Relaxed surfaces of ScHf2Ti6N9 (P-31m)

Miller indices refer to the conventional cell with roughly a = 5.3 Å, c = 7.5 Å. A slab's termination, or an adsorbate's site, needn't be the most stable one. Unless it was free, the lattice is the bulk crystal's, which may come from another functional.

A (11-22) slab (10 Hf, 45 N, 5 Sc and 30 Ti atoms), relaxed in r2SCAN:
90
Lattice="9.1593 0 0 0 9.2248 0 0 0 23.7757" pbc="T T F"
Sc 9.141 0 7.502
N 7.576 1.545 7.537
N 1.591 1.554 7.484
N 1.571 4.612 7.475
N 4.606 4.612 7.524
N 7.583 4.612 7.518
N 1.591 7.671 7.484
N 7.576 7.68 7.537
N 4.606 1.54 7.55
Hf 9.134 3.065 7.58
Hf 9.134 6.16 7.58
N 4.606 7.685 7.55
Ti 3.151 0 7.666
Ti 6.086 0 7.743
Ti 3.163 3.089 7.684
Ti 3.163 6.136 7.684
Ti 6.051 3.089 7.751
Ti 6.051 6.136 7.751
N 3.134 0 9.689
N 6.129 0 9.732
N 9.128 0 9.706
Hf 1.538 1.525 9.709
Ti 4.657 1.52 9.72
N 3.129 3.069 9.693
N 6.136 3.074 9.748
N 9.123 3.074 9.691
Sc 1.546 4.612 9.717
Ti 4.634 4.612 9.703
N 3.129 6.156 9.693
N 6.136 6.151 9.748
N 9.123 6.151 9.691
Hf 1.538 7.699 9.709
Ti 4.657 7.705 9.72
Ti 7.614 1.504 9.764
Ti 7.613 4.612 9.769
Ti 7.614 7.72 9.764
Ti 6.202 0 11.813
Ti 6.212 3.094 11.846
Ti 6.212 6.131 11.846
Sc 3.097 0 11.888
N 1.505 1.543 11.905
N 4.689 1.543 11.87
N 7.677 1.536 11.888
Hf 3.097 3.075 11.888
Ti 9.141 3.094 11.93
N 1.509 4.612 11.901
N 4.685 4.612 11.875
N 7.677 4.612 11.888
Hf 3.097 6.15 11.888
Ti 9.141 6.131 11.93
N 1.505 7.682 11.905
N 4.689 7.682 11.87
N 7.677 7.689 11.888
Ti 9.151 0 11.963
N 0.065 0 14.044
Ti 7.739 1.504 14.012
N 0.058 3.074 14.028
Ti 7.741 4.612 14.006
N 0.058 6.151 14.028
Ti 7.739 7.72 14.012
N 3.059 0 14.086
N 6.225 0 14.069
Ti 1.537 1.52 14.056
Hf 4.656 1.525 14.067
N 3.065 3.069 14.082
N 6.23 3.074 14.085
Ti 1.56 4.612 14.073
Sc 4.648 4.612 14.058
N 3.065 6.156 14.082
N 6.23 6.151 14.085
Ti 1.537 7.705 14.056
Hf 4.656 7.699 14.067
Ti 0.108 0 16.032
Ti 0.143 3.089 16.025
Ti 0.143 6.136 16.025
Ti 3.043 0 16.109
Ti 3.031 3.089 16.091
Ti 3.031 6.136 16.091
N 1.588 1.54 16.226
N 7.777 1.545 16.238
Hf 6.219 3.065 16.196
Hf 6.219 6.16 16.196
N 1.588 7.685 16.226
N 7.777 7.68 16.238
Sc 6.212 0 16.273
N 4.603 1.554 16.292
N 1.588 4.612 16.251
N 4.622 4.612 16.3
N 7.77 4.612 16.258
N 4.603 7.671 16.292
